Relaxed structures from a DFT study of Mo substituting for Si at the coincidence interface of tetragonal MoSi2(110) with Si-terminated 3C-SiC(111)

They can include metastable forms and reference structures, such as a clean host or a free molecule. Learned potentials proposed many of the starting structures, and made any amorphous part.

A periodic cell (Mo28Si53), relaxed in r2SCAN:
81
Lattice="9.6053 0 0 0 9.6053 0 4.8027 4.8027 11.7272" pbc="T T T"
Mo 3.203 6.402 0
Si 7.934 1.671 1.231
Si 1.652 1.609 1.264
Si 4.805 1.6 1.289
Si 1.607 4.8 1.288
Si 4.799 4.806 1.286
Si 8.005 4.8 1.289
Si 1.599 8.006 1.289
Si 4.805 7.998 1.288
Si 7.996 7.953 1.264
Si 3.211 3.207 2.622
Si 6.385 3.22 2.626
Si 9.618 3.18 2.61
Si 3.2 6.404 2.621
Si 6.398 6.394 2.622
Si 9.617 6.408 2.611
Si 3.197 9.593 2.611
Si 6.425 9.592 2.609
Mo 9.476 9.736 2.604
Mo 4.812 1.604 3.91
Mo 1.606 4.793 3.914
Mo 4.798 4.807 3.913
Mo 8.001 4.793 3.91
Mo 1.604 8.001 3.911
Mo 4.813 7.999 3.914
Mo 8.004 7.984 3.924
Mo 1.622 11.206 3.924
Mo 7.967 1.638 3.96
Si 3.219 3.217 5.209
Si 6.37 3.235 5.222
Si 9.606 3.226 5.222
Si 3.207 6.398 5.199
Si 6.388 6.386 5.209
Si 9.608 6.388 5.207
Si 3.216 9.602 5.207
Si 6.379 9.605 5.222
Si 9.616 9.595 5.233
Si 4.796 4.809 6.541
Si 8.007 4.804 6.54
Si 11.207 4.803 6.538
Si 4.802 8.003 6.538
Si 7.999 7.999 6.541
Si 11.211 8 6.536
Si 4.801 11.203 6.54
Si 11.211 11.211 6.541
Si 7.998 11.212 6.552
Mo 6.402 3.203 7.823
Mo 6.405 6.404 7.82
Mo 9.608 6.405 7.82
Mo 12.804 6.406 7.818
Mo 6.402 9.602 7.824
Mo 9.604 9.606 7.811
Mo 12.806 9.602 7.82
Mo 9.608 12.808 7.824
Mo 12.807 12.805 7.82
Si 4.802 4.803 9.101
Si 8.006 4.802 9.107
Si 11.206 4.802 9.106
Si 4.803 8.004 9.106
Si 8.007 8.004 9.108
Si 11.203 8.007 9.105
Si 4.803 11.204 9.107
Si 8.003 11.207 9.11
Si 11.206 11.204 9.108
Si 6.409 6.406 10.428
Si 9.606 6.4 10.433
Si 12.805 6.405 10.419
Si 6.405 9.603 10.435
Si 9.599 9.612 10.43
Si 12.81 9.604 10.433
Si 6.409 12.801 10.437
Si 9.607 12.805 10.435
Si 12.804 12.801 10.428
Mo 8.026 4.8 11.72
Mo 11.198 4.8 11.718
Mo 14.405 4.805 11.726
Mo 4.805 8.012 11.719
Mo 8.009 8.005 11.725
Mo 11.199 8.011 11.722
Mo 4.805 11.185 11.72
Mo 11.205 11.201 11.726

A periodic cell (Mo28Si53, net moment 1.1 μB), relaxed in r2SCAN:
81
Lattice="9.6053 0 0 0 9.6053 0 4.8027 4.8027 11.7272" pbc="T T T"
Mo 3.203 3.207 -0.001
Mo 6.398 3.207 -0.001
Mo 3.203 6.402 -0.001
Mo 6.398 6.402 -0.001
Si 1.639 1.642 1.266
Si 4.801 1.601 1.294
Si 7.962 1.643 1.267
Si 1.598 4.804 1.295
Si 4.801 4.804 1.287
Si 8.004 4.804 1.294
Si 1.638 7.967 1.266
Si 4.801 8.007 1.295
Si 7.963 7.966 1.266
Mo 9.604 9.608 2.549
Si 3.209 3.212 2.626
Si 6.393 3.212 2.626
Si 9.604 3.185 2.62
Si 3.209 6.396 2.626
Si 6.393 6.396 2.626
Si 9.604 6.422 2.62
Si 3.183 9.606 2.62
Si 6.42 9.606 2.62
Mo 1.616 1.619 3.932
Mo 4.801 1.608 3.915
Mo 7.987 1.619 3.933
Mo 1.605 4.804 3.915
Mo 4.801 4.804 3.916
Mo 7.997 4.804 3.915
Mo 1.615 7.989 3.932
Mo 4.801 8 3.915
Mo 7.987 7.989 3.932
Si 3.213 3.216 5.208
Si 6.389 3.216 5.208
Si 9.604 3.218 5.21
Si 3.214 6.392 5.208
Si 6.389 6.392 5.208
Si 9.604 6.39 5.21
Si 3.215 9.607 5.21
Si 6.387 9.606 5.21
Si 9.604 9.607 5.214
Si 4.801 4.804 6.539
Si 8.005 4.804 6.537
Si 11.203 4.804 6.537
Si 4.801 8.008 6.537
Si 7.999 8.002 6.541
Si 11.208 8.002 6.541
Si 4.801 11.206 6.537
Si 7.999 11.211 6.542
Si 11.208 11.211 6.541
Mo 6.403 3.202 7.821
Mo 12.804 3.202 7.821
Mo 6.403 6.406 7.821
Mo 9.604 6.406 7.822
Mo 12.804 6.406 7.821
Mo 6.403 9.607 7.822
Mo 9.604 9.607 7.811
Mo 12.804 9.607 7.822
Mo 9.604 12.808 7.822
Si 4.801 4.804 9.093
Si 8.003 4.804 9.106
Si 11.204 4.804 9.106
Si 4.801 8.006 9.106
Si 8.004 8.007 9.107
Si 11.203 8.007 9.107
Si 4.801 11.207 9.106
Si 8.004 11.207 9.107
Si 11.203 11.206 9.107
Si 6.407 6.41 10.428
Si 9.604 6.404 10.436
Si 12.801 6.41 10.428
Si 6.401 9.607 10.436
Si 9.603 9.607 10.43
Si 12.806 9.607 10.436
Si 6.407 12.803 10.428
Si 9.603 12.809 10.436
Si 12.8 12.804 10.428
Mo 4.801 4.804 11.715
Mo 8.017 4.804 11.721
Mo 11.19 4.804 11.721
Mo 4.801 8.02 11.721
Mo 4.801 11.193 11.721

A periodic cell (C36Mo25Si83), relaxed in r2SCAN with the first 30 atoms held:
144
Lattice="9.0347 0 0 4.4959 7.8367 0 -0.4958 0.0552 24.0466" pbc="T T T"
Si 1.462 2.623 20.817
Si 4.448 2.596 20.824
Si 2.939 5.212 20.77
Si 4.48 7.847 20.835
Si 7.48 7.832 20.814
Si 10.461 7.825 20.773
Si 7.458 2.603 20.939
Si 5.952 5.205 20.933
Si 8.965 5.215 20.911
C 11.989 6.964 21.324
C 2.941 1.724 21.387
C 5.919 1.68 21.503
C 4.384 4.33 21.497
C 7.455 4.339 21.492
C 10.521 4.354 21.494
C 8.992 6.992 21.493
C 9.02 1.738 21.565
C 5.98 6.989 21.563
Si 11.907 6.914 23.203
Si 2.877 1.684 23.277
Si 9.576 2.962 23.502
Mo 2.838 4.301 23.549
Si 7.32 6.858 23.499
Mo 5.127 0.347 23.55
Mo 0.604 0.367 23.583
Si 7.329 1.659 23.645
Si 5.136 2.99 23.623
Si 5.071 5.556 23.643
Mo 7.377 4.29 23.733
Si 9.638 5.598 23.667
Si 2.209 0.912 1.704
Si 2.237 3.529 1.729
Si 4.485 7.463 1.704
Si 8.992 7.469 1.731
Si 6.728 0.888 1.766
Mo 4.473 2.222 1.776
Mo 8.998 2.228 1.808
Si 6.742 3.534 1.822
Si 4.439 4.84 1.766
Si 8.991 4.838 1.822
Mo 6.728 6.147 1.809
Mo 11.252 6.146 1.808
Mo 1.1 0.228 4.038
Mo 5.615 0.231 4.037
Si 3.361 1.538 4.007
Si 7.885 1.538 4.027
Si 5.59 2.827 4.019
Si 10.118 2.831 4.026
Mo 3.346 4.142 4.037
Si 5.615 5.462 4.022
Si 10.141 5.464 4.019
Si 7.85 6.756 4.024
Si 12.369 6.756 4.028
Mo 7.866 4.148 4.061
Si 2.215 0.834 6.286
Si 6.736 0.835 6.303
Mo 4.487 2.141 6.279
Mo 9.003 2.145 6.298
Si 2.227 3.459 6.28
Si 6.752 3.459 6.284
Si 4.463 4.754 6.274
Si 8.988 4.755 6.305
Mo 6.735 6.07 6.298
Mo 11.248 6.076 6.282
Si 4.484 7.381 6.283
Si 8.998 7.378 6.283
Si 3.366 1.46 8.518
Si 5.615 2.772 8.532
Mo 3.343 4.065 8.489
Si 5.617 5.382 8.515
Mo 1.091 0.155 8.574
Mo 5.621 0.151 8.554
Si 7.893 1.464 8.57
Si 10.115 2.75 8.592
Mo 7.878 4.055 8.565
Si 10.141 5.389 8.559
Si 7.901 6.694 8.594
Si 12.378 6.68 8.557
Si 2.329 0.773 10.735
Mo 4.492 2.151 10.654
Si 4.473 4.684 10.699
Mo 6.732 5.973 10.728
Mo 11.324 5.959 10.709
Si 6.65 0.739 10.772
Si 2.291 3.403 10.823
Si 6.717 3.401 10.839
Si 9.053 4.705 10.775
Mo 9.036 2.092 10.949
Si 4.505 7.26 10.866
Mo 8.911 7.197 11.46
Si 4.478 2.674 13.149
Si 2.928 5.338 13.16
Si 6.025 5.352 13.192
Si -0.008 0.127 13.302
Si 2.913 0.135 13.303
Si 6.076 0.137 13.276
Si 1.409 2.695 13.266
Si 7.543 2.72 13.278
Si 8.984 5.281 13.274
C 4.478 4.453 13.794
C 8.994 7.08 13.8
C 2.952 1.86 13.898
C 6.015 1.859 13.904
C 10.493 4.44 13.903
C 7.488 4.452 13.935
C 5.966 7.066 13.95
C 12.025 7.066 13.916
C 8.995 1.832 14.014
Si 4.476 4.427 15.726
Si 2.959 1.821 15.772
Si 6.001 1.824 15.791
Si 7.483 4.418 15.809
Si 10.487 4.413 15.785
Si 5.965 7.04 15.819
Si 8.978 7.04 15.769
Si 12.007 7.042 15.802
Si 8.994 1.812 15.871
C 4.475 0.939 16.381
C 2.971 3.552 16.396
C 5.972 3.557 16.434
C 4.468 6.15 16.425
C 7.483 6.16 16.425
C 10.479 6.161 16.387
C 1.478 0.938 16.453
C 7.486 0.933 16.46
C 8.983 3.556 16.47
Si 1.47 0.909 18.32
Si 4.471 0.904 18.283
Si 7.486 0.905 18.334
Si 2.961 3.519 18.284
Si 5.972 3.522 18.34
Si 4.461 6.127 18.313
Si 7.47 6.118 18.337
Si 10.47 6.126 18.29
Si 8.968 3.523 18.356
C 1.45 2.65 18.941
C 4.463 2.638 18.931
C 2.945 5.252 18.894
C 4.47 7.872 18.949
C 7.468 7.856 18.935
C 10.465 7.862 18.901
C 7.47 2.625 19.007
C 5.951 5.26 18.996
C 8.982 5.26 18.989

A periodic cell (C36Mo25Si83), relaxed in r2SCAN with the first 30 atoms held:
144
Lattice="9.0347 0 0 4.4959 7.8367 0 -0.4958 0.0552 24.0466" pbc="T T T"
Si 1.462 2.623 20.817
Si 4.448 2.596 20.824
Si 2.939 5.212 20.77
Si 4.48 7.847 20.835
Si 7.48 7.832 20.814
Si 10.461 7.825 20.773
Si 7.458 2.603 20.939
Si 5.952 5.205 20.933
Si 8.965 5.215 20.911
C 11.989 6.964 21.324
C 2.941 1.724 21.387
C 5.919 1.68 21.503
C 4.384 4.33 21.497
C 7.455 4.339 21.492
C 10.521 4.354 21.494
C 8.992 6.992 21.493
C 9.02 1.738 21.565
C 5.98 6.989 21.563
Si 11.907 6.914 23.203
Si 2.877 1.684 23.277
Si 9.576 2.962 23.502
Mo 2.838 4.301 23.549
Si 7.32 6.858 23.499
Mo 5.127 0.347 23.55
Mo 0.604 0.367 23.583
Si 7.329 1.659 23.645
Si 5.136 2.99 23.623
Si 5.071 5.556 23.643
Mo 7.377 4.29 23.733
Si 9.638 5.598 23.667
Si 2.212 0.923 1.704
Si 2.24 3.541 1.732
Si 4.488 7.475 1.706
Si 8.994 7.48 1.731
Si 6.731 0.901 1.766
Mo 4.476 2.234 1.778
Mo 9.002 2.24 1.809
Si 6.745 3.547 1.823
Si 4.441 4.851 1.768
Si 8.994 4.85 1.822
Mo 6.731 6.159 1.81
Mo 11.255 6.158 1.808
Mo 1.106 0.251 4.041
Mo 5.623 0.254 4.037
Si 3.368 1.562 4.008
Si 7.894 1.564 4.024
Si 5.598 2.853 4.023
Si 10.128 2.857 4.031
Mo 3.354 4.166 4.042
Si 5.618 5.483 4.023
Si 10.15 5.486 4.02
Si 7.852 6.777 4.03
Si 12.378 6.779 4.031
Mo 7.872 4.171 4.063
Si 2.221 0.869 6.279
Si 6.755 0.874 6.277
Mo 4.497 2.178 6.281
Mo 9.014 2.182 6.299
Si 2.244 3.496 6.31
Si 6.764 3.501 6.303
Si 4.475 4.788 6.295
Si 8.999 4.788 6.295
Mo 6.739 6.1 6.301
Mo 11.262 6.105 6.287
Si 4.496 7.411 6.299
Si 9.008 7.411 6.271
Mo 5.648 0.193 8.512
Si 3.361 1.497 8.509
Si 5.623 2.822 8.52
Mo 3.357 4.109 8.533
Si 7.865 6.718 8.52
Mo 1.11 0.203 8.578
Si 7.907 1.507 8.563
Si 10.119 2.789 8.594
Mo 7.901 4.11 8.574
Si 5.585 5.407 8.627
Si 10.147 5.422 8.563
Si 12.399 6.707 8.564
Mo 4.513 2.136 10.626
Mo 6.712 6.02 10.739
Mo 11.288 6.047 10.714
Si 9.021 7.369 10.678
Si 2.312 0.785 10.841
Si 6.714 0.802 10.781
Si 2.243 3.431 10.767
Si 6.752 3.401 10.769
Si 4.48 7.308 10.846
Mo 9.036 2.12 10.921
Si 9.013 4.819 10.945
Mo 4.492 4.663 11.449
Si 2.891 0.049 13.198
Si 5.989 0.052 13.166
Si 4.459 2.587 13.157
Si 1.393 2.67 13.249
Si -0.043 0.104 13.298
Si 7.527 2.68 13.259
Si 8.96 5.235 13.256
Si 2.844 5.356 13.255
Si 6.057 5.358 13.298
C 4.45 4.423 13.745
C 8.946 7.026 13.784
C 2.929 1.799 13.856
C 5.995 1.796 13.854
C 10.464 4.398 13.936
C 11.971 7.07 13.925
C 8.979 1.809 14.016
C 7.474 4.398 13.962
C 5.937 7.061 13.973
Si 4.453 4.401 15.744
Si 8.954 7.009 15.738
Si 2.945 1.782 15.752
Si 5.979 1.784 15.765
Si 7.469 4.391 15.823
Si 10.465 4.388 15.803
Si 5.952 7.027 15.83
Si 11.972 7.03 15.804
Si 8.979 1.794 15.866
C 4.458 0.911 16.372
C 2.957 3.52 16.384
C 5.95 3.525 16.415
C 4.445 6.13 16.409
C 7.462 6.135 16.433
C 10.457 6.139 16.394
C 1.463 0.922 16.453
C 7.469 0.919 16.456
C 8.967 3.532 16.483
Si 1.463 0.898 18.32
Si 4.461 0.887 18.275
Si 7.473 0.894 18.331
Si 2.954 3.501 18.284
Si 5.959 3.504 18.337
Si 4.449 6.112 18.311
Si 7.46 6.104 18.337
Si 10.457 6.114 18.29
Si 8.958 3.511 18.362
C 1.442 2.638 18.941
C 4.454 2.623 18.929
C 2.936 5.237 18.891
C 7.46 7.844 18.935
C 4.46 7.86 18.942
C 10.456 7.851 18.9
C 7.46 2.614 19.005
C 5.94 5.245 18.99
C 8.972 5.249 18.992

A periodic cell (C36Mo25Si83), relaxed in r2SCAN with the first 30 atoms held:
144
Lattice="9.0347 0 0 4.4959 7.8367 0 -0.4958 0.0552 24.0466" pbc="T T T"
Si 1.462 2.623 20.817
Si 4.448 2.596 20.824
Si 2.939 5.212 20.77
Si 4.48 7.847 20.835
Si 7.48 7.832 20.814
Si 10.461 7.825 20.773
Si 7.458 2.603 20.939
Si 5.952 5.205 20.933
Si 8.965 5.215 20.911
C 11.989 6.964 21.324
C 2.941 1.724 21.387
C 5.919 1.68 21.503
C 4.384 4.33 21.497
C 7.455 4.339 21.492
C 10.521 4.354 21.494
C 8.992 6.992 21.493
C 9.02 1.738 21.565
C 5.98 6.989 21.563
Si 11.907 6.914 23.203
Si 2.877 1.684 23.277
Si 9.576 2.962 23.502
Mo 2.838 4.301 23.549
Si 7.32 6.858 23.499
Mo 5.127 0.347 23.55
Mo 0.604 0.367 23.583
Si 7.329 1.659 23.645
Si 5.136 2.99 23.623
Si 5.071 5.556 23.643
Mo 7.377 4.29 23.733
Si 9.638 5.598 23.667
Si 2.209 0.987 1.698
Si 2.237 3.607 1.731
Si 4.486 7.538 1.709
Si 8.99 7.546 1.729
Si 6.727 0.967 1.766
Mo 4.474 2.3 1.775
Mo 9.001 2.303 1.804
Si 6.74 3.613 1.824
Si 4.438 4.918 1.763
Si 8.992 4.916 1.816
Mo 6.731 6.222 1.803
Mo 11.254 6.228 1.799
Mo 1.103 0.378 4.034
Mo 5.618 0.379 4.028
Si 3.36 1.685 4.006
Si 7.888 1.688 4.02
Si 5.591 2.978 4.017
Si 10.124 2.983 4.018
Mo 3.351 4.294 4.029
Si 5.616 5.612 4.018
Si 10.145 5.615 4.019
Si 7.851 6.906 4.017
Si 12.374 6.906 4.027
Mo 7.871 4.297 4.054
Si 2.215 1.053 6.286
Si 6.746 1.056 6.27
Mo 4.485 2.368 6.264
Mo 9.009 2.368 6.286
Si 2.235 3.682 6.28
Si 6.761 3.686 6.282
Si 4.471 4.983 6.268
Si 8.995 4.98 6.292
Mo 6.736 6.293 6.285
Mo 11.255 6.291 6.279
Si 4.487 7.603 6.306
Si 9.001 7.6 6.278
Mo 5.633 0.443 8.501
Si 3.311 1.722 8.532
Si 5.624 3.061 8.469
Mo 3.357 4.37 8.495
Mo 7.874 4.365 8.541
Si 5.626 5.678 8.549
Si 7.849 6.963 8.543
Mo 1.102 0.439 8.569
Si 7.898 1.755 8.55
Si 10.115 3.043 8.553
Si 10.139 5.675 8.59
Si 12.386 6.975 8.592
Mo 4.473 2.425 10.591
Si 6.755 1.13 10.72
Si 2.227 3.784 10.7
Si 4.493 5.049 10.719
Si 9.016 7.647 10.702
Mo 9.017 2.454 10.796
Si 6.727 3.723 10.771
Mo 11.258 6.343 10.774
Mo 6.751 6.352 10.79
Si 8.989 5.048 10.961
Si 4.538 7.689 11.027
Mo 2.368 1.228 11.345
Si 4.447 2.514 13.121
Si 7.515 2.538 13.224
Si 2.885 5.185 13.191
Si 5.994 5.169 13.221
Si 10.484 7.674 13.196
Si 1.294 2.537 13.284
Si 8.947 5.11 13.291
Si 7.399 7.585 13.305
Si 4.424 7.727 13.381
C 2.89 1.607 13.735
C 5.962 1.632 13.791
C 4.43 4.273 13.786
C 7.448 4.255 13.938
C 10.465 4.257 13.917
C 8.961 6.857 13.912
C 8.925 1.627 14.02
C 5.903 6.84 14.034
C 11.952 6.868 13.993
Si 2.914 1.65 15.725
Si 5.96 1.667 15.735
Si 4.442 4.285 15.732
Si 7.447 4.277 15.81
Si 10.455 4.276 15.795
Si 8.948 6.881 15.796
Si 11.952 6.888 15.846
Si 8.944 1.669 15.864
Si 5.929 6.873 15.871
C 1.441 0.803 16.437
C 4.435 0.808 16.36
C 2.939 3.392 16.363
C 5.938 3.408 16.411
C 10.441 6.012 16.44
C 7.439 0.802 16.457
C 8.951 3.419 16.468
C 4.423 6.004 16.458
C 7.451 6.013 16.469
Si 1.453 0.832 18.315
Si 4.448 0.83 18.273
Si 7.459 0.829 18.33
Si 2.943 3.429 18.275
Si 5.952 3.437 18.33
Si 4.439 6.042 18.33
Si 10.447 6.04 18.312
Si 8.948 3.445 18.355
Si 7.451 6.032 18.355
C 1.433 2.578 18.937
C 4.445 2.567 18.928
C 2.927 5.17 18.902
C 4.45 7.803 18.944
C 7.45 7.786 18.936
C 10.442 7.792 18.902
C 7.452 2.556 19.006
C 5.931 5.182 19.003
C 8.963 5.184 19.006

A periodic cell (C36Mo25Si83), relaxed in r2SCAN with the first 30 atoms held:
144
Lattice="9.0347 0 0 4.4959 7.8367 0 -0.4958 0.0552 24.0466" pbc="T T T"
Si 1.462 2.623 20.817
Si 4.448 2.596 20.824
Si 2.939 5.212 20.77
Si 4.48 7.847 20.835
Si 7.48 7.832 20.814
Si 10.461 7.825 20.773
Si 7.458 2.603 20.939
Si 5.952 5.205 20.933
Si 8.965 5.215 20.911
C 11.989 6.964 21.324
C 2.941 1.724 21.387
C 5.919 1.68 21.503
C 4.384 4.33 21.497
C 7.455 4.339 21.492
C 10.521 4.354 21.494
C 8.992 6.992 21.493
C 9.02 1.738 21.565
C 5.98 6.989 21.563
Si 11.907 6.914 23.203
Si 2.877 1.684 23.277
Si 9.576 2.962 23.502
Mo 2.838 4.301 23.549
Si 7.32 6.858 23.499
Mo 5.127 0.347 23.55
Mo 0.604 0.367 23.583
Si 7.329 1.659 23.645
Si 5.136 2.99 23.623
Si 5.071 5.556 23.643
Mo 7.377 4.29 23.733
Si 9.638 5.598 23.667
Si 2.209 0.985 1.696
Si 2.237 3.605 1.73
Si 4.486 7.535 1.707
Si 8.99 7.543 1.729
Si 6.726 0.965 1.766
Mo 4.474 2.298 1.777
Mo 9.002 2.3 1.806
Si 6.74 3.611 1.823
Si 4.438 4.915 1.763
Si 8.991 4.914 1.817
Mo 6.731 6.22 1.805
Mo 11.254 6.225 1.8
Mo 1.103 0.372 4.038
Mo 5.618 0.373 4.031
Si 3.363 1.682 4.009
Si 7.887 1.684 4.019
Si 5.593 2.975 4.014
Si 10.123 2.978 4.017
Mo 3.351 4.29 4.031
Si 5.615 5.606 4.018
Si 10.143 5.611 4.019
Si 7.85 6.901 4.016
Si 12.372 6.9 4.022
Mo 7.869 4.292 4.057
Si 2.213 1.046 6.276
Si 6.743 1.051 6.273
Mo 4.487 2.361 6.265
Mo 9.003 2.371 6.29
Si 2.234 3.675 6.276
Si 6.758 3.678 6.292
Si 4.472 4.972 6.275
Si 8.994 4.972 6.29
Mo 6.743 6.276 6.291
Mo 11.254 6.284 6.282
Si 4.483 7.593 6.287
Si 9.001 7.591 6.275
Mo 1.099 0.434 8.54
Mo 5.625 0.433 8.506
Si 3.358 1.739 8.488
Si 7.893 1.748 8.546
Si 5.648 3.067 8.513
Mo 3.35 4.353 8.499
Si 7.86 6.969 8.548
Si 10.134 3.036 8.556
Mo 7.87 4.352 8.599
Si 5.625 5.666 8.551
Si 10.147 5.668 8.583
Si 12.379 6.96 8.588
Mo 4.531 2.448 10.613
Si 6.757 1.095 10.72
Si 4.468 5.06 10.713
Si 2.224 1.101 10.775
Mo 9.039 2.431 10.779
Si 2.271 3.71 10.775
Mo 11.244 6.317 10.759
Mo 6.749 6.373 10.764
Si 9.004 7.691 10.764
Si 9.021 5.059 10.946
Si 4.489 7.653 10.989
Mo 6.737 3.731 11.113
Si 4.449 2.515 13.148
Si 1.375 2.514 13.2
Si 2.893 5.172 13.216
Si 7.397 7.684 13.191
Si 10.471 7.693 13.227
Si 7.456 2.51 13.313
Si 5.952 5.14 13.297
Si 8.957 5.122 13.31
Si 4.43 7.735 13.332
C 2.916 1.632 13.795
C 5.94 1.619 13.884
C 10.461 4.245 13.907
C 4.414 4.268 13.863
C 8.933 6.874 13.888
C 8.954 1.644 13.951
C 7.453 4.26 13.957
C 5.929 6.867 13.964
C 11.964 6.879 13.967
Si 2.929 1.664 15.72
Si 5.947 1.659 15.781
Si 8.958 1.675 15.828
Si 4.429 4.286 15.77
Si 7.444 4.278 15.84
Si 10.457 4.274 15.789
Si 5.938 6.889 15.833
Si 8.939 6.893 15.784
Si 11.961 6.896 15.831
C 1.443 0.808 16.422
C 4.429 0.805 16.394
C 2.932 3.399 16.393
C 5.935 3.409 16.435
C 4.435 6.02 16.449
C 10.443 6.02 16.421
C 7.455 0.808 16.451
C 8.953 3.418 16.462
C 7.446 6.02 16.461
Si 1.45 0.833 18.305
Si 4.446 0.828 18.284
Si 7.467 0.831 18.328
Si 2.94 3.433 18.284
Si 5.951 3.439 18.343
Si 10.449 6.046 18.301
Si 4.443 6.05 18.326
Si 8.95 3.444 18.354
Si 7.449 6.037 18.352
C 1.431 2.577 18.94
C 4.444 2.568 18.937
C 2.929 5.177 18.901
C 4.453 7.806 18.947
C 7.446 7.788 18.939
C 10.447 7.795 18.902
C 7.454 2.557 19.009
C 5.931 5.186 19.006
C 8.964 5.187 18.998

A periodic cell (C36Mo25Si83), relaxed in r2SCAN with the first 30 atoms held:
144
Lattice="9.0347 0 0 4.4959 7.8367 0 -0.4958 0.0552 24.0466" pbc="T T T"
Si 1.462 2.623 20.817
Si 4.448 2.596 20.824
Si 2.939 5.212 20.77
Si 4.48 7.847 20.835
Si 7.48 7.832 20.814
Si 10.461 7.825 20.773
Si 7.458 2.603 20.939
Si 5.952 5.205 20.933
Si 8.965 5.215 20.911
C 11.989 6.964 21.324
C 2.941 1.724 21.387
C 5.919 1.68 21.503
C 4.384 4.33 21.497
C 7.455 4.339 21.492
C 10.521 4.354 21.494
C 8.992 6.992 21.493
C 9.02 1.738 21.565
C 5.98 6.989 21.563
Si 11.907 6.914 23.203
Si 2.877 1.684 23.277
Si 9.576 2.962 23.502
Mo 2.838 4.301 23.549
Si 7.32 6.858 23.499
Mo 5.127 0.347 23.55
Mo 0.604 0.367 23.583
Si 7.329 1.659 23.645
Si 5.136 2.99 23.623
Si 5.071 5.556 23.643
Mo 7.377 4.29 23.733
Si 9.638 5.598 23.667
Si 2.186 0.997 1.7
Si 2.212 3.617 1.731
Si 4.462 7.546 1.706
Si 8.965 7.556 1.728
Si 6.702 0.978 1.767
Mo 4.449 2.31 1.773
Mo 8.977 2.312 1.806
Si 6.715 3.624 1.822
Si 4.413 4.929 1.762
Si 8.967 4.927 1.818
Mo 6.707 6.231 1.803
Mo 11.227 6.238 1.801
Mo 1.054 0.395 4.031
Mo 5.57 0.399 4.031
Si 3.315 1.704 4.003
Si 7.838 1.707 4.022
Si 5.546 2.998 4.014
Si 10.072 3.001 4.026
Mo 3.303 4.312 4.03
Si 5.568 5.63 4.018
Si 10.096 5.636 4.018
Si 7.804 6.925 4.02
Si 12.324 6.925 4.026
Mo 7.822 4.316 4.053
Si 2.141 1.08 6.271
Si 6.676 1.085 6.287
Mo 4.415 2.399 6.265
Mo 8.936 2.395 6.289
Si 2.161 3.711 6.277
Si 6.694 3.71 6.288
Si 4.402 5.009 6.274
Si 8.925 5.01 6.285
Mo 6.664 6.318 6.281
Mo 11.185 6.319 6.28
Si 4.409 7.631 6.292
Si 8.935 7.629 6.291
Mo 5.538 0.484 8.513
Si 3.25 1.779 8.477
Si 5.539 3.091 8.485
Si 10.027 3.088 8.549
Mo 3.253 4.409 8.505
Mo 7.801 4.413 8.536
Si 5.522 5.72 8.543
Si 7.76 6.997 8.541
Mo 1.004 0.474 8.555
Si 7.767 1.768 8.628
Si 10.054 5.711 8.579
Si 12.277 7.025 8.595
Mo 4.389 2.49 10.584
Si 6.6 3.832 10.694
Si 4.354 5.09 10.743
Si 8.882 7.704 10.696
Si 2.107 1.18 10.75
Mo 8.873 2.481 10.803
Si 2.159 3.776 10.76
Mo 6.644 6.4 10.806
Mo 11.144 6.405 10.763
Si 8.914 5.085 10.954
Si 4.321 7.727 10.994
Mo 6.53 1.279 11.395
Si 4.475 2.51 13.105
Si 1.408 2.486 13.198
Si 2.954 5.133 13.199
Si 6.047 5.193 13.214
Si 7.429 7.64 13.197
Si 7.631 2.537 13.317
Si 8.997 5.096 13.284
Si 10.53 7.562 13.296
Si 4.483 7.72 13.384
C 6.038 1.59 13.729
C 2.973 1.606 13.772
C 4.512 4.258 13.797
C 10.513 4.224 13.884
C 7.493 4.254 13.944
C 8.968 6.838 13.915
C 9.041 1.614 14.03
C 12.037 6.811 14.008
C 5.976 6.862 14.029
Si 2.976 1.65 15.709
Si 6.015 1.64 15.744
Si 4.493 4.275 15.736
Si 7.494 4.271 15.815
Si 10.502 4.258 15.778
Si 8.977 6.867 15.794
Si 9.027 1.657 15.869
Si 5.986 6.879 15.866
Si 12.015 6.855 15.857
C 4.489 0.796 16.358
C 7.501 0.786 16.437
C 2.986 3.391 16.368
C 5.987 3.384 16.4
C 10.483 6 16.427
C 1.506 0.797 16.456
C 8.997 3.41 16.464
C 4.487 5.992 16.465
C 7.49 6.001 16.477
Si 1.486 0.828 18.32
Si 4.479 0.824 18.272
Si 7.49 0.821 18.326
Si 2.969 3.428 18.272
Si 5.979 3.425 18.33
Si 4.471 6.035 18.334
Si 10.474 6.033 18.306
Si 8.978 3.44 18.353
Si 7.477 6.025 18.359
C 1.458 2.575 18.939
C 4.468 2.562 18.927
C 2.952 5.168 18.902
C 4.478 7.798 18.944
C 7.479 7.78 18.939
C 10.47 7.787 18.897
C 7.478 2.549 19.002
C 5.957 5.173 19.004
C 8.988 5.179 19.005
